Relaxed structures from a DFT study of cyclo[CH(SiCl2)CHCHCHCH] adsorbed on Si-terminated tetragonal MoSi2(112)

They can include metastable forms and reference structures, such as a clean host or a free molecule. Learned potentials proposed many of the starting structures, and made any amorphous part.

A slab (C5Cl2H5Mo24Si61), relaxed in rev-vdW-DF2 with the first 48 atoms held:
97
Lattice="12.8556 0 0 -3.222 9.6417 0 0 0 25" pbc="T T F"
Si 3.178 3.18 6
Si 9.606 3.18 6
Si -0.039 6.394 6
Si 6.389 6.394 6
Si 3.172 9.608 6
Si 9.6 9.608 6
Si 5.609 2.397 6.673
Si 12.036 2.397 6.673
Si 2.392 5.611 6.673
Si 8.82 5.611 6.673
Si -0.825 8.825 6.673
Si 5.603 8.825 6.673
Mo 1.581 1.583 7.321
Mo 8.009 1.583 7.321
Mo 4.793 4.797 7.321
Mo 11.22 4.797 7.321
Mo 1.576 8.011 7.321
Mo 8.004 8.011 7.321
Si 3.982 0.769 7.968
Si 10.41 0.769 7.968
Si 0.765 3.983 7.968
Si 7.193 3.983 7.968
Si 3.977 7.197 7.968
Si 10.404 7.197 7.968
Si 3.196 3.199 8.641
Si 9.624 3.199 8.641
Si -0.02 6.413 8.641
Si 6.407 6.413 8.641
Si 3.191 9.627 8.641
Si 9.619 9.627 8.641
Mo 5.597 2.385 9.289
Mo 12.024 2.385 9.289
Mo 2.38 5.599 9.289
Mo 8.808 5.599 9.289
Mo -0.836 8.813 9.289
Mo 5.591 8.813 9.289
Si 1.57 1.571 9.937
Si 7.997 1.571 9.937
Si 4.781 4.785 9.937
Si 11.209 4.785 9.937
Si 1.564 7.999 9.937
Si 7.992 7.999 9.937
Si 4 0.787 10.609
Si 10.428 0.787 10.609
Si 0.784 4.001 10.609
Si 7.212 4.001 10.609
Si 3.995 7.215 10.609
Si 10.423 7.215 10.609
Mo 6.405 6.399 11.243
Mo 12.849 0.003 11.3
Mo 3.18 3.209 11.287
Mo 9.619 3.202 11.275
Mo -0.027 6.391 11.288
Mo 3.185 9.605 11.254
Si 5.652 2.338 11.839
Si 12.026 2.4 11.905
Si 2.326 5.646 11.857
Si 8.821 5.614 11.861
Si -0.813 8.821 11.889
Si 5.592 8.808 11.853
Si 1.59 1.602 12.54
Si 4.882 4.843 12.514
Si 11.208 4.811 12.747
Si 7.956 7.984 12.706
Si 7.977 1.579 12.764
Si 1.59 7.976 12.818
Mo 4.02 0.797 13.12
Mo 10.419 0.783 13.119
Mo 7.216 4.029 13.182
Mo 4.033 7.196 13.16
Mo 10.431 7.246 13.157
Mo 0.776 4.009 13.319
Si 9.568 3.201 13.868
Si 6.389 6.436 13.863
Si -0.041 6.456 13.893
Si 9.414 9.463 13.925
Si 3.1 9.615 13.887
Si 3.003 5.048 14.142
Si 5.163 2.86 14.163
Si 8.808 5.758 14.346
Si 5.495 9.027 14.323
Si 2.694 2.532 14.47
Si 11.842 2.469 14.459
Si -0.72 8.926 14.483
C 0.213 0.335 15.762
Si 0.644 4.259 15.866
C 1.724 0.292 16.036
C -0.332 1.729 16.145
C 2.132 1.796 16.172
H 9.315 9.164 16.29
C 0.869 2.54 16.674
Cl -1.08 5.009 16.842
Cl 2.189 5.462 16.796
H 11.699 1.681 16.87
H 2.981 1.914 16.866
H -1.268 9.403 16.975
H 0.854 2.62 17.774

A slab (C5Cl2H5Mo24Si61), relaxed in rev-vdW-DF2 with the first 48 atoms held:
97
Lattice="12.8556 0 0 -3.222 9.6417 0 0 0 25" pbc="T T F"
Si 3.178 3.18 6
Si 9.606 3.18 6
Si -0.039 6.394 6
Si 6.389 6.394 6
Si 3.172 9.608 6
Si 9.6 9.608 6
Si 5.609 2.397 6.673
Si 12.036 2.397 6.673
Si 2.392 5.611 6.673
Si 8.82 5.611 6.673
Si -0.825 8.825 6.673
Si 5.603 8.825 6.673
Mo 1.581 1.583 7.321
Mo 8.009 1.583 7.321
Mo 4.793 4.797 7.321
Mo 11.22 4.797 7.321
Mo 1.576 8.011 7.321
Mo 8.004 8.011 7.321
Si 3.982 0.769 7.968
Si 10.41 0.769 7.968
Si 0.765 3.983 7.968
Si 7.193 3.983 7.968
Si 3.977 7.197 7.968
Si 10.404 7.197 7.968
Si 3.196 3.199 8.641
Si 9.624 3.199 8.641
Si -0.02 6.413 8.641
Si 6.407 6.413 8.641
Si 3.191 9.627 8.641
Si 9.619 9.627 8.641
Mo 5.597 2.385 9.289
Mo 12.024 2.385 9.289
Mo 2.38 5.599 9.289
Mo 8.808 5.599 9.289
Mo -0.836 8.813 9.289
Mo 5.591 8.813 9.289
Si 1.57 1.571 9.937
Si 7.997 1.571 9.937
Si 4.781 4.785 9.937
Si 11.209 4.785 9.937
Si 1.564 7.999 9.937
Si 7.992 7.999 9.937
Si 4 0.787 10.609
Si 10.428 0.787 10.609
Si 0.784 4.001 10.609
Si 7.212 4.001 10.609
Si 3.995 7.215 10.609
Si 10.423 7.215 10.609
Mo -0.03 6.388 11.249
Mo 6.407 6.397 11.249
Mo 9.614 9.623 11.236
Mo 3.184 3.198 11.283
Mo 9.62 3.186 11.268
Mo 3.181 9.615 11.268
Si 2.337 5.644 11.847
Si 8.816 5.618 11.838
Si -0.815 8.834 11.834
Si 5.594 2.379 11.862
Si 12.037 2.395 11.888
Si 5.61 8.826 11.853
Si 4.916 4.791 12.563
Si 1.604 1.594 12.7
Si 8.011 1.562 12.742
Si 11.226 4.758 12.726
Si 7.996 7.979 12.745
Si 1.613 7.993 12.782
Mo -2.405 7.236 13.146
Mo 4.044 7.212 13.145
Mo 4.015 0.804 13.178
Mo 10.455 0.788 13.171
Mo 7.239 4.011 13.179
Mo 0.771 4.033 13.281
Si -0.014 6.407 13.788
Si 9.63 9.532 13.767
Si 9.671 3.099 13.879
Si 6.443 6.364 13.864
Si 3.211 9.58 13.878
Si 3.023 5.1 14.116
Si 5.678 2.396 14.314
Si 9.118 5.449 14.292
Si -0.617 8.727 14.317
Si 5.753 8.766 14.323
Si -0.456 2.095 14.525
Si 2.936 2.744 14.536
Si 0.576 4.574 15.769
C 0.005 1.934 16.45
C 2.394 2.406 16.422
Cl 1.942 6.009 16.643
C 0.802 0.691 16.712
C 2.13 0.953 16.713
Cl -1.237 5.155 16.71
C 1.025 3.047 16.769
H 2.918 0.23 16.925
H -2.868 9.351 16.881
H 11.93 2.012 17.032
H 3.217 2.828 17.024
H 0.998 3.289 17.847
